Relaxed structures from a DFT study of these cases:
- (cyclopentadienyl)tris(dimethylamido)hafnium adsorbed on a full inhibitor layer of C6H6 (bound by C6H6 → C6H6*; 2.5 per nm²) on bare Ru(0001)
- the reaction HfCp(NMe2)3 → C11H22HfN3* + H* (by C-H scission; HfCp(NMe2)3 = (cyclopentadienyl)tris(dimethylamido)hafnium) at a full inhibitor layer of C6H6 (bound by C6H6 → C6H6*; 2.5 per nm²) on bare Ru(0001)
- the reaction HfCp(NMe2)3 → Hf(C5H5)(NMe2)2* + NMe2* (HfCp(NMe2)3 = (cyclopentadienyl)tris(dimethylamido)hafnium) at a full inhibitor layer of C6H6 (bound by C6H6 → C6H6*; 2.5 per nm²) on bare Ru(0001)
- (cyclopentadienyl)tris(dimethylamido)hafnium adsorbed on a full inhibitor layer of C6H6 (bound by C6H6 → C6H6*; 2.5 per nm²), less one molecule per cell, on bare Ru(0001)
- the reaction HfCp(NMe2)3 → C11H22HfN3* + H* (by C-H scission; HfCp(NMe2)3 = (cyclopentadienyl)tris(dimethylamido)hafnium) at a full inhibitor layer of C6H6 (bound by C6H6 → C6H6*; 2.5 per nm²), less one molecule per cell, on bare Ru(0001)

They can include metastable forms and reference structures, such as a clean host or a free molecule. Learned potentials proposed many of the starting structures, and made any amorphous part.

A slab (C24H24Ru100), relaxed in r2SCAN+rVV10 with the first 50 atoms held:
148
Lattice="13.485 0 0 -6.7425 11.6784 0 0 0 22.5" pbc="T T F"
Ru 0 1.557 6
Ru 2.697 1.557 6
Ru 5.394 1.557 6
Ru 8.091 1.557 6
Ru 10.788 1.557 6
Ru -1.349 3.893 6
Ru 1.348 3.893 6
Ru 4.045 3.893 6
Ru 6.742 3.893 6
Ru 9.439 3.893 6
Ru -2.697 6.229 6
Ru 0 6.229 6
Ru 2.697 6.229 6
Ru 5.394 6.229 6
Ru 8.091 6.229 6
Ru -4.046 8.564 6
Ru -1.349 8.564 6
Ru 1.348 8.564 6
Ru 4.045 8.564 6
Ru 6.742 8.564 6
Ru -5.394 10.9 6
Ru -2.697 10.9 6
Ru 0 10.9 6
Ru 2.697 10.9 6
Ru 5.394 10.9 6
Ru 1.348 0.779 8.126
Ru 4.045 0.779 8.126
Ru 6.742 0.779 8.126
Ru 9.439 0.779 8.126
Ru 12.136 0.779 8.126
Ru 0 3.114 8.126
Ru 2.697 3.114 8.126
Ru 5.394 3.114 8.126
Ru 8.091 3.114 8.126
Ru 10.788 3.114 8.126
Ru -1.349 5.45 8.126
Ru 1.348 5.45 8.126
Ru 4.045 5.45 8.126
Ru 6.742 5.45 8.126
Ru 9.439 5.45 8.126
Ru -2.697 7.786 8.126
Ru 0 7.786 8.126
Ru 2.697 7.786 8.126
Ru 5.394 7.786 8.126
Ru 8.091 7.786 8.126
Ru -4.046 10.121 8.126
Ru -1.349 10.121 8.126
Ru 1.348 10.121 8.126
Ru 4.045 10.121 8.126
Ru 6.742 10.121 8.126
Ru 2.701 1.548 10.242
Ru 8.085 1.543 10.249
Ru 0.014 1.56 10.238
Ru 5.397 1.563 10.248
Ru 10.786 1.558 10.222
Ru -1.357 3.907 10.249
Ru 1.345 3.893 10.236
Ru 6.745 3.891 10.235
Ru 9.432 3.902 10.238
Ru 0.002 6.224 10.246
Ru 8.098 6.235 10.243
Ru -4.041 8.572 10.249
Ru -1.355 8.565 10.247
Ru 1.34 8.567 10.243
Ru 4.046 8.567 10.235
Ru 6.738 8.563 10.247
Ru -2.695 10.89 10.249
Ru 2.694 10.885 10.238
Ru 5.409 10.902 10.25
Ru 4.067 3.889 10.252
Ru -2.711 6.232 10.266
Ru 2.684 6.212 10.253
Ru 5.388 6.247 10.252
Ru -5.383 10.91 10.266
Ru 0.003 10.886 10.266
Ru 4.061 0.773 12.276
Ru 6.77 0.763 12.279
Ru 9.471 0.771 12.259
Ru 12.126 0.807 12.26
Ru 8.125 3.044 12.345
Ru -0.072 3.126 12.344
Ru 2.749 3.121 12.343
Ru 5.446 3.111 12.34
Ru 10.772 3.09 12.259
Ru -1.374 5.433 12.279
Ru 1.324 5.408 12.343
Ru 4.048 5.449 12.262
Ru 6.711 5.488 12.345
Ru 2.681 7.737 12.346
Ru -0.008 7.773 12.274
Ru 5.371 7.827 12.338
Ru 8.09 7.799 12.276
Ru 4.094 10.178 12.347
Ru 6.745 10.151 12.278
Ru 1.319 0.833 12.356
Ru 9.409 5.396 12.355
Ru -2.729 7.735 12.4
Ru -1.283 10.113 12.401
Ru 1.414 10.12 12.36
Ru -4.073 10.177 12.406
C 1.231 1.73 14.426
C 7.321 2.73 14.448
C 6.045 3.44 14.427
C 2.531 3.89 14.445
C 0.068 3.969 14.449
C 1.323 4.716 14.428
C 6.151 4.899 14.446
C 8.672 4.86 14.425
C 3.47 7.538 14.447
C 4.789 8.172 14.426
C 4.769 9.632 14.447
C 2.249 9.743 14.427
C 0.021 2.547 14.474
C 2.49 2.467 14.459
C 8.575 3.404 14.476
C 7.403 5.579 14.458
C -2.053 8.047 14.475
C -3.479 8.13 14.468
C 2.257 8.284 14.463
C -1.254 9.266 14.467
C -4.135 9.431 14.477
C 3.56 10.384 14.48
C -1.895 10.542 14.474
C -3.35 10.625 14.468
H 7.307 1.686 14.76
H 3.375 1.941 14.809
H -0.893 2.069 14.816
H 9.447 2.853 14.818
H 3.445 4.354 14.801
H -0.827 4.505 14.764
H 5.292 5.457 14.804
H 3.415 6.514 14.802
H 7.414 6.606 14.813
H 1.36 7.782 14.815
H 5.681 10.141 14.759
H 3.603 11.414 14.822
H -1.594 7.152 14.886
H -4.032 7.298 14.885
H -0.258 9.201 14.885
H -5.137 9.48 14.893
H -1.35 11.386 14.888
H -3.792 11.519 14.889
H 1.187 0.8 14.995
H 5.254 3.007 15.04
H 9.499 5.289 14.993
H 1.347 5.615 15.043
H 5.557 7.703 15.041
H 1.462 10.249 14.988

A slab (C35H47HfN3Ru100), relaxed in r2SCAN+rVV10 with the first 50 atoms held:
186
Lattice="13.485 0 0 -6.7425 11.6784 0 0 0 30" pbc="T T F"
Ru 0 1.557 6
Ru 2.697 1.557 6
Ru 5.394 1.557 6
Ru 8.091 1.557 6
Ru 10.788 1.557 6
Ru -1.349 3.893 6
Ru 1.348 3.893 6
Ru 4.045 3.893 6
Ru 6.742 3.893 6
Ru 9.439 3.893 6
Ru -2.697 6.229 6
Ru 0 6.229 6
Ru 2.697 6.229 6
Ru 5.394 6.229 6
Ru 8.091 6.229 6
Ru -4.046 8.564 6
Ru -1.349 8.564 6
Ru 1.348 8.564 6
Ru 4.045 8.564 6
Ru 6.742 8.564 6
Ru -5.394 10.9 6
Ru -2.697 10.9 6
Ru 0 10.9 6
Ru 2.697 10.9 6
Ru 5.394 10.9 6
Ru 1.348 0.779 8.126
Ru 4.045 0.779 8.126
Ru 6.742 0.779 8.126
Ru 9.439 0.779 8.126
Ru 12.136 0.779 8.126
Ru 0 3.114 8.126
Ru 2.697 3.114 8.126
Ru 5.394 3.114 8.126
Ru 8.091 3.114 8.126
Ru 10.788 3.114 8.126
Ru -1.349 5.45 8.126
Ru 1.348 5.45 8.126
Ru 4.045 5.45 8.126
Ru 6.742 5.45 8.126
Ru 9.439 5.45 8.126
Ru -2.697 7.786 8.126
Ru 0 7.786 8.126
Ru 2.697 7.786 8.126
Ru 5.394 7.786 8.126
Ru 8.091 7.786 8.126
Ru -4.046 10.121 8.126
Ru -1.349 10.121 8.126
Ru 1.348 10.121 8.126
Ru 4.045 10.121 8.126
Ru 6.742 10.121 8.126
Ru 10.787 1.546 10.217
Ru -0.007 1.568 10.234
Ru 2.706 1.562 10.242
Ru -1.329 3.899 10.247
Ru 6.737 3.893 10.227
Ru 9.431 3.903 10.249
Ru 0 6.23 10.243
Ru 5.385 6.237 10.249
Ru -4.043 8.569 10.243
Ru -1.355 8.563 10.246
Ru 1.339 8.567 10.245
Ru 4.045 8.565 10.241
Ru 6.738 8.56 10.243
Ru -2.695 10.89 10.241
Ru 2.698 10.894 10.242
Ru 5.398 1.552 10.262
Ru 8.086 1.558 10.259
Ru 1.341 3.891 10.258
Ru 4.053 3.891 10.262
Ru -2.697 6.224 10.262
Ru 2.699 6.212 10.257
Ru 8.086 6.231 10.257
Ru -5.39 10.891 10.256
Ru 0.005 10.894 10.273
Ru 5.405 10.908 10.253
Ru 10.79 3.128 12.242
Ru 1.373 0.781 12.257
Ru 4.017 0.781 12.281
Ru 6.782 0.769 12.306
Ru 9.459 0.782 12.268
Ru 12.177 0.848 12.339
Ru 2.69 3.11 12.288
Ru 5.372 3.082 12.349
Ru -1.337 5.429 12.296
Ru 1.321 5.41 12.294
Ru 4.001 5.425 12.295
Ru 9.475 5.424 12.301
Ru 6.735 5.48 12.338
Ru 2.673 7.73 12.346
Ru -0.011 7.76 12.278
Ru 8.077 7.804 12.286
Ru 6.751 10.131 12.269
Ru -0.003 3.09 12.379
Ru 8.137 3.1 12.355
Ru -2.719 7.715 12.404
Ru 5.364 7.811 12.357
Ru -4.086 10.15 12.423
Ru -1.296 10.134 12.411
Ru 1.416 10.124 12.354
Ru 4.1 10.186 12.354
N -0.633 1.894 14.135
H 1.304 1.055 14.356
C 6.787 2.394 14.426
C 8.137 4.467 14.376
C 5.666 4.599 14.442
C 4.723 8.14 14.437
C 2.201 9.754 14.418
C 8.072 3.035 14.484
H 11.18 3.139 14.477
C 5.574 3.162 14.496
C 6.936 5.272 14.465
C 3.391 7.532 14.47
C -2.048 8.03 14.474
C -3.478 8.068 14.466
C 2.195 8.297 14.468
C -1.281 9.271 14.471
C -4.171 9.355 14.478
C 4.723 9.604 14.453
C 3.524 10.377 14.472
C -1.956 10.532 14.483
C -3.415 10.572 14.485
H 9.087 4.948 14.628
H 6.746 1.334 14.691
H 4.79 5.162 14.749
H 8.932 2.469 14.828
H 3.302 6.509 14.822
H 1.287 7.8 14.795
H 5.645 10.094 14.761
H 3.577 11.407 14.819
C 0.372 1.207 14.932
H 4.682 2.704 14.909
H 7.008 6.26 14.905
H -1.557 7.142 14.858
H -4.015 7.215 14.873
H -0.285 9.229 14.895
H -5.176 9.372 14.891
H -1.44 11.383 14.918
H -3.875 11.457 14.912
C 11.855 2.436 15.002
H 0.401 4.943 15.008
H 1.412 10.264 14.975
H 5.478 7.664 15.065
H 2.358 3.487 15.221
H 0.027 0.224 15.277
H 11.191 1.613 15.426
H 0.669 1.817 15.802
H -1.127 3.043 15.813
C 1.062 5.064 15.868
C 2.177 4.237 15.988
H -2.351 5.154 16.324
H 8.369 0.018 16.448
H -0.013 6.731 16.699
H 8.408 1.739 16.82
C 0.844 6.072 16.802
H 8.773 4.005 16.851
C 3.066 4.414 17.044
H 3.943 3.781 17.125
C 8.601 0.748 17.234
C -2.623 4.666 17.251
H 5.913 11.594 17.317
H 3.32 10.183 17.449
Hf 11.241 2.184 17.542
C 9.614 4.052 17.528
H 0.855 0.35 17.593
N 9.982 0.6 17.68
C 1.738 6.257 17.853
C 2.847 5.427 17.975
C -0.137 0.339 18.058
H 7.9 0.581 18.063
C 3.421 10.946 18.233
C -1.801 4.527 18.39
N -0.543 1.68 18.467
H -0.78 4.87 18.466
H 1.577 7.057 18.567
H 4.398 10.834 18.7
C 9.67 3.522 18.841
H 3.552 5.579 18.785
H 1.401 2.378 18.852
H 6.631 11.332 18.915
H 2.66 10.743 18.998
H 8.877 2.989 19.344
C 0.437 2.253 19.363
C 10.955 3.81 19.371
H 0.121 3.231 19.719
H 0.599 1.601 20.231
H 11.31 3.529 20.35

A slab (C35H47HfN3Ru100), relaxed in r2SCAN+rVV10 with the first 50 atoms held:
186
Lattice="13.485 0 0 -6.7425 11.6784 0 0 0 30" pbc="T T F"
Ru 0 1.557 6
Ru 2.697 1.557 6
Ru 5.394 1.557 6
Ru 8.091 1.557 6
Ru 10.788 1.557 6
Ru -1.349 3.893 6
Ru 1.348 3.893 6
Ru 4.045 3.893 6
Ru 6.742 3.893 6
Ru 9.439 3.893 6
Ru -2.697 6.229 6
Ru 0 6.229 6
Ru 2.697 6.229 6
Ru 5.394 6.229 6
Ru 8.091 6.229 6
Ru -4.046 8.564 6
Ru -1.349 8.564 6
Ru 1.348 8.564 6
Ru 4.045 8.564 6
Ru 6.742 8.564 6
Ru -5.394 10.9 6
Ru -2.697 10.9 6
Ru 0 10.9 6
Ru 2.697 10.9 6
Ru 5.394 10.9 6
Ru 1.348 0.779 8.126
Ru 4.045 0.779 8.126
Ru 6.742 0.779 8.126
Ru 9.439 0.779 8.126
Ru 12.136 0.779 8.126
Ru 0 3.114 8.126
Ru 2.697 3.114 8.126
Ru 5.394 3.114 8.126
Ru 8.091 3.114 8.126
Ru 10.788 3.114 8.126
Ru -1.349 5.45 8.126
Ru 1.348 5.45 8.126
Ru 4.045 5.45 8.126
Ru 6.742 5.45 8.126
Ru 9.439 5.45 8.126
Ru -2.697 7.786 8.126
Ru 0 7.786 8.126
Ru 2.697 7.786 8.126
Ru 5.394 7.786 8.126
Ru 8.091 7.786 8.126
Ru -4.046 10.121 8.126
Ru -1.349 10.121 8.126
Ru 1.348 10.121 8.126
Ru 4.045 10.121 8.126
Ru 6.742 10.121 8.126
Ru 5.392 1.547 10.243
Ru 10.786 1.544 10.217
Ru -0.008 1.564 10.243
Ru 2.698 1.56 10.246
Ru 8.087 1.559 10.234
Ru -1.32 3.9 10.246
Ru 6.737 3.896 10.238
Ru 9.443 3.91 10.234
Ru 0.003 6.233 10.241
Ru 5.394 6.218 10.245
Ru 8.082 6.231 10.242
Ru -4.039 8.567 10.245
Ru -1.353 8.563 10.242
Ru 4.04 8.566 10.229
Ru -2.697 10.889 10.247
Ru 1.338 3.894 10.259
Ru 4.039 3.902 10.253
Ru -2.691 6.233 10.259
Ru 2.698 6.229 10.267
Ru 1.348 8.564 10.263
Ru 6.745 8.562 10.259
Ru -5.4 10.892 10.258
Ru -0.002 10.903 10.272
Ru 2.697 10.895 10.26
Ru 5.395 10.899 10.263
Ru 10.798 3.15 12.229
Ru 1.377 0.785 12.263
Ru 4.025 0.776 12.275
Ru 6.782 0.83 12.344
Ru 9.447 0.79 12.268
Ru 12.142 0.853 12.338
Ru 2.671 3.12 12.286
Ru 8.164 3.128 12.327
Ru -1.336 5.433 12.297
Ru 1.311 5.424 12.302
Ru 4.004 5.418 12.296
Ru 9.476 5.436 12.271
Ru -0.008 7.751 12.286
Ru 2.667 7.776 12.345
Ru 5.415 7.766 12.327
Ru 8.099 7.773 12.287
Ru 1.36 10.149 12.309
Ru 6.748 10.124 12.293
Ru 0.015 3.069 12.399
Ru 5.334 3.12 12.356
Ru 6.759 5.413 12.354
Ru -2.685 7.722 12.409
Ru -4.108 10.134 12.426
Ru -1.299 10.143 12.407
Ru 4.06 10.175 12.371
N -0.715 1.877 14.154
C 6.859 1.65 14.408
C 8.073 2.467 14.43
H 11.161 3.246 14.369
C 8.034 3.89 14.425
C 6.787 4.653 14.426
C 4.033 7.284 14.439
C 2.793 9.426 14.42
C 5.262 9.43 14.389
H 0.933 0.595 14.485
C 5.609 2.408 14.471
C 5.577 3.829 14.469
C 2.78 7.984 14.486
C 5.29 7.985 14.456
C -3.421 8.058 14.471
C -1.99 8.059 14.477
C -4.155 9.32 14.482
C -1.26 9.322 14.474
C 4.029 10.152 14.507
C -3.436 10.556 14.488
C -1.978 10.557 14.476
H 6.18 9.964 14.648
H 8.992 1.973 14.738
H 8.94 4.424 14.7
H 4.027 6.242 14.75
H 1.878 9.961 14.687
H 4.718 1.884 14.808
H 4.668 4.295 14.828
H -3.94 7.192 14.87
H -1.469 7.192 14.869
H 1.911 7.485 14.898
H 6.157 7.507 14.9
H -5.152 9.304 14.911
H -0.257 9.312 14.891
H 4.032 11.177 14.859
H -3.917 11.431 14.912
H -1.49 11.425 14.899
H 6.904 0.73 14.996
C 11.806 2.555 14.953
C 0.166 1.139 15.054
H 2.523 3.007 15.101
H 6.777 5.548 15.052
H 1.407 5.173 15.174
H 11.137 1.801 15.479
H -2.736 5.432 15.472
H 13.085 0.394 15.638
H -1.12 3.204 15.699
H 0.671 1.814 15.758
C 2.57 3.59 16.022
C 1.941 4.829 16.061
H 8.789 0.317 16.335
C -2.767 5.262 16.543
H 10.423 0.296 17.016
H 7.215 2.148 17.03
H 8.559 4.961 16.957
H 3.769 2.163 17.095
C 3.272 3.127 17.13
H -0.605 5.354 17.088
C 9.376 0.55 17.233
C 2.025 5.614 17.208
H 1.557 6.593 17.232
C 9.572 5.016 17.326
Hf 10.969 2.919 17.365
C -1.631 5.212 17.395
N 9.231 1.952 17.618
C 7.846 2.255 17.921
H 0.381 3.195 17.935
H 2.308 11.559 18.04
H 0.89 1.547 18.275
H 7.741 3.272 18.291
C 3.349 3.908 18.279
C 2.728 5.154 18.317
N 12.298 1.87 18.465
C 0.187 2.333 18.579
H 7.464 1.569 18.689
C 9.996 4.781 18.659
C -2.078 4.921 18.706
H 3.9 3.552 19.142
H 5.943 11.561 19.055
H 2.801 5.769 19.206
H 11.02 0.434 19.323
C 12.064 0.741 19.345
H 9.357 4.549 19.499
H 0.43 2.618 19.612
H -1.454 4.807 19.579
H 12.321 0.995 20.383

A slab (C29H41HfN3Ru100), relaxed in r2SCAN+rVV10 with the first 50 atoms held:
174
Lattice="13.485 0 0 -6.7425 11.6784 0 0 0 27.5" pbc="T T F"
Ru 0 1.557 6
Ru 2.697 1.557 6
Ru 5.394 1.557 6
Ru 8.091 1.557 6
Ru 10.788 1.557 6
Ru -1.349 3.893 6
Ru 1.348 3.893 6
Ru 4.045 3.893 6
Ru 6.742 3.893 6
Ru 9.439 3.893 6
Ru -2.697 6.229 6
Ru 0 6.229 6
Ru 2.697 6.229 6
Ru 5.394 6.229 6
Ru 8.091 6.229 6
Ru -4.046 8.564 6
Ru -1.349 8.564 6
Ru 1.348 8.564 6
Ru 4.045 8.564 6
Ru 6.742 8.564 6
Ru -5.394 10.9 6
Ru -2.697 10.9 6
Ru 0 10.9 6
Ru 2.697 10.9 6
Ru 5.394 10.9 6
Ru 1.348 0.779 8.126
Ru 4.045 0.779 8.126
Ru 6.742 0.779 8.126
Ru 9.439 0.779 8.126
Ru 12.136 0.779 8.126
Ru 0 3.114 8.126
Ru 2.697 3.114 8.126
Ru 5.394 3.114 8.126
Ru 8.091 3.114 8.126
Ru 10.788 3.114 8.126
Ru -1.349 5.45 8.126
Ru 1.348 5.45 8.126
Ru 4.045 5.45 8.126
Ru 6.742 5.45 8.126
Ru 9.439 5.45 8.126
Ru -2.697 7.786 8.126
Ru 0 7.786 8.126
Ru 2.697 7.786 8.126
Ru 5.394 7.786 8.126
Ru 8.091 7.786 8.126
Ru -4.046 10.121 8.126
Ru -1.349 10.121 8.126
Ru 1.348 10.121 8.126
Ru 4.045 10.121 8.126
Ru 6.742 10.121 8.126
Ru 2.703 1.555 10.231
Ru 5.387 1.552 10.238
Ru 8.099 1.574 10.248
Ru 10.786 1.565 10.22
Ru -1.349 3.889 10.238
Ru 9.456 3.89 10.246
Ru -2.704 6.242 10.249
Ru 0.011 6.228 10.237
Ru 5.389 6.222 10.244
Ru -4.042 8.562 10.242
Ru -1.356 8.56 10.233
Ru 4.045 8.566 10.228
Ru 6.736 8.567 10.241
Ru -2.699 10.906 10.244
Ru -0.006 1.555 10.252
Ru 1.345 3.904 10.253
Ru 4.049 3.886 10.267
Ru 6.741 3.88 10.257
Ru 2.695 6.223 10.256
Ru 8.08 6.229 10.253
Ru 1.35 8.574 10.251
Ru -5.405 10.901 10.251
Ru 0.008 10.914 10.265
Ru 2.698 10.894 10.261
Ru 5.39 10.888 10.26
Ru 1.328 0.754 12.268
Ru 6.792 0.772 12.266
Ru 9.438 0.806 12.274
Ru 12.153 0.786 12.27
Ru 0.035 3.062 12.344
Ru 2.715 3.095 12.279
Ru 4.009 5.414 12.284
Ru -1.379 5.497 12.339
Ru 6.733 5.45 12.307
Ru 9.442 5.494 12.267
Ru -2.716 7.837 12.349
Ru -0.002 7.78 12.266
Ru 2.664 7.776 12.329
Ru 8.1 7.763 12.28
Ru -4.118 10.125 12.339
Ru -1.288 10.127 12.348
Ru 1.363 10.161 12.307
Ru 6.716 10.153 12.297
Ru 4.012 0.749 12.371
Ru 5.397 3.106 12.44
Ru 8.124 3.137 12.411
Ru 10.83 3.115 12.363
Ru 1.325 5.405 12.365
Ru 5.409 7.775 12.351
Ru 4.05 10.174 12.374
C 11.436 3.508 14.432
C 5.585 3.977 14.427
C 7.967 4.103 14.402
C 0.587 4.917 14.429
C 6.727 4.942 14.403
C -1.936 4.97 14.44
C 4.167 7.341 14.45
C -2.709 8.631 14.422
C 2.759 9.377 14.397
C 5.217 9.585 14.411
C -2.771 11.623 14.431
C 6.112 2.607 14.478
C 7.596 2.689 14.483
C -0.775 2.796 14.469
C 0.48 3.459 14.482
C -0.679 5.643 14.458
C 2.852 7.939 14.464
C 5.353 8.143 14.477
C -3.961 9.39 14.456
C -1.489 9.439 14.464
C 3.928 10.205 14.513
C -3.987 10.812 14.462
C -1.52 10.863 14.457
H 1.8 9.836 14.66
H 6.085 10.183 14.698
H -0.797 1.751 14.776
H 1.354 2.902 14.813
H 4.607 4.245 14.803
H 8.91 4.482 14.775
H -2.798 5.54 14.776
H 4.243 6.309 14.78
H -0.657 6.672 14.81
H -4.854 8.861 14.785
H -0.579 8.957 14.818
H -4.9 11.302 14.796
H -0.622 11.376 14.798
H 5.588 1.773 14.924
H 8.221 1.908 14.897
H 2.036 7.389 14.919
H 6.255 7.751 14.934
H 3.832 11.22 14.882
H 10.639 3.078 15.044
H 1.41 5.351 15.001
H 6.675 5.864 14.982
H -2.697 7.715 15.016
H 3.928 0.84 15.055
H 8.546 6.434 15.792
H 3.891 2.844 16.554
Hf 6.743 3.808 16.621
H 3.036 4.396 16.571
H 8.509 0.563 16.942
C 8.753 6.298 16.858
H 9.845 6.228 16.977
H 9.18 2.195 17.144
C 3.731 3.755 17.141
N 4.981 4.43 17.425
N 8.091 5.127 17.393
H 8.434 7.215 17.377
H 6.09 0.198 17.598
C 8.457 1.481 17.552
N 7.124 2.048 17.578
H 4.114 6.35 17.631
H 3.212 3.46 18.064
C 6.171 1.136 18.171
H 5.179 1.589 18.215
C 4.754 5.645 18.184
H 5.7 6.144 18.397
H 8.798 1.215 18.564
C 8.464 4.934 18.788
H 9.551 4.805 18.896
H 4.253 5.432 19.139
H 6.459 0.864 19.197
H 7.973 4.051 19.203
H 8.173 5.8 19.4

A slab (C29H41HfN3Ru100), relaxed in r2SCAN+rVV10 with the first 50 atoms held:
174
Lattice="13.485 0 0 -6.7425 11.6784 0 0 0 27.5" pbc="T T F"
Ru 0 1.557 6
Ru 2.697 1.557 6
Ru 5.394 1.557 6
Ru 8.091 1.557 6
Ru 10.788 1.557 6
Ru -1.349 3.893 6
Ru 1.348 3.893 6
Ru 4.045 3.893 6
Ru 6.742 3.893 6
Ru 9.439 3.893 6
Ru -2.697 6.229 6
Ru 0 6.229 6
Ru 2.697 6.229 6
Ru 5.394 6.229 6
Ru 8.091 6.229 6
Ru -4.046 8.564 6
Ru -1.349 8.564 6
Ru 1.348 8.564 6
Ru 4.045 8.564 6
Ru 6.742 8.564 6
Ru -5.394 10.9 6
Ru -2.697 10.9 6
Ru 0 10.9 6
Ru 2.697 10.9 6
Ru 5.394 10.9 6
Ru 1.348 0.779 8.126
Ru 4.045 0.779 8.126
Ru 6.742 0.779 8.126
Ru 9.439 0.779 8.126
Ru 12.136 0.779 8.126
Ru 0 3.114 8.126
Ru 2.697 3.114 8.126
Ru 5.394 3.114 8.126
Ru 8.091 3.114 8.126
Ru 10.788 3.114 8.126
Ru -1.349 5.45 8.126
Ru 1.348 5.45 8.126
Ru 4.045 5.45 8.126
Ru 6.742 5.45 8.126
Ru 9.439 5.45 8.126
Ru -2.697 7.786 8.126
Ru 0 7.786 8.126
Ru 2.697 7.786 8.126
Ru 5.394 7.786 8.126
Ru 8.091 7.786 8.126
Ru -4.046 10.121 8.126
Ru -1.349 10.121 8.126
Ru 1.348 10.121 8.126
Ru 4.045 10.121 8.126
Ru 6.742 10.121 8.126
Ru 5.386 1.549 10.236
Ru 2.703 1.558 10.221
Ru 8.097 1.575 10.245
Ru 10.79 1.56 10.223
Ru -1.346 3.894 10.234
Ru 0.004 6.227 10.244
Ru 5.391 6.223 10.243
Ru -4.042 8.562 10.242
Ru -1.355 8.557 10.226
Ru 1.347 8.573 10.249
Ru 4.042 8.568 10.23
Ru 6.735 8.569 10.245
Ru -2.701 10.908 10.246
Ru -0.008 1.57 10.26
Ru 1.341 3.903 10.258
Ru 4.049 3.886 10.254
Ru 6.742 3.881 10.255
Ru 9.45 3.892 10.251
Ru -2.7 6.237 10.252
Ru 2.701 6.229 10.266
Ru 8.087 6.23 10.253
Ru -5.402 10.905 10.256
Ru 0.007 10.912 10.265
Ru 2.698 10.897 10.257
Ru 5.397 10.899 10.263
Ru 1.336 0.766 12.272
Ru 6.788 0.771 12.264
Ru 9.42 0.789 12.274
Ru 12.152 0.791 12.29
Ru 2.73 3.083 12.271
Ru 10.801 3.1 12.337
Ru 1.366 5.427 12.315
Ru 4.012 5.415 12.281
Ru 6.733 5.45 12.307
Ru 9.443 5.495 12.273
Ru -2.708 7.832 12.347
Ru -0.009 7.779 12.269
Ru 2.659 7.777 12.334
Ru 5.407 7.778 12.349
Ru 8.099 7.764 12.283
Ru -4.114 10.125 12.339
Ru -1.29 10.127 12.346
Ru 1.363 10.152 12.304
Ru 6.724 10.159 12.294
Ru 4.01 0.749 12.381
Ru 0.061 3.106 12.378
Ru 5.385 3.104 12.43
Ru 8.11 3.136 12.409
Ru -1.367 5.482 12.368
Ru 4.061 10.18 12.371
C -1.206 2.538 14.433
C 5.525 3.95 14.426
C 7.901 4.115 14.395
C 0.283 4.507 14.403
C -2.172 4.823 14.445
C 6.651 4.932 14.403
C -2.709 8.575 14.422
C 2.707 9.308 14.402
C 5.162 9.589 14.415
C -2.758 11.568 14.431
C 6.072 2.589 14.466
C 7.554 2.693 14.477
C 0.114 3.084 14.521
C 11.105 3.378 14.451
C -0.864 5.388 14.486
C 4.175 7.316 14.453
C 2.845 7.876 14.477
C 5.339 8.149 14.475
C -3.955 9.34 14.453
C -1.486 9.378 14.456
C 3.856 10.171 14.504
C -3.978 10.762 14.468
C -1.508 10.803 14.458
H 12.154 1.488 14.706
H 1.259 4.913 14.683
H 1.739 9.74 14.673
H 6.012 10.208 14.71
H 4.54 4.199 14.794
H 8.826 4.515 14.78
H -2.984 5.458 14.785
H 4.279 6.286 14.782
H -4.854 8.813 14.773
H -0.577 8.885 14.801
H -4.888 11.253 14.805
H -0.61 11.312 14.804
H 5.561 1.742 14.903
H 8.185 1.92 14.898
H 0.929 2.469 14.887
H -0.719 6.386 14.887
H 2.046 7.295 14.926
H 6.251 7.781 14.933
H 3.726 11.176 14.895
H 10.237 2.99 14.976
H 6.587 5.853 14.984
H -2.699 7.661 15.017
H 3.944 0.783 15.06
H 8.404 6.446 15.865
H 3.808 2.904 16.558
Hf 6.703 3.782 16.619
H 3.014 4.489 16.567
H 8.334 0.469 16.884
C 8.68 6.263 16.907
H 9.779 6.223 16.956
H 9.087 2.061 17.122
C 3.683 3.823 17.14
N 4.958 4.451 17.424
N 8.088 5.044 17.42
C 8.331 1.374 17.516
H 8.368 7.141 17.493
H 5.907 0.206 17.582
N 7.028 2.006 17.565
H 4.163 6.402 17.636
H 3.153 3.554 18.065
C 6.041 1.132 18.164
H 5.073 1.632 18.23
C 4.774 5.671 18.188
H 5.739 6.132 18.405
H 8.663 1.069 18.519
H 9.676 4.684 18.777
C 8.58 4.782 18.766
H 4.264 5.474 19.142
H 6.334 0.836 19.181
H 8.15 3.861 19.164
H 8.319 5.601 19.451
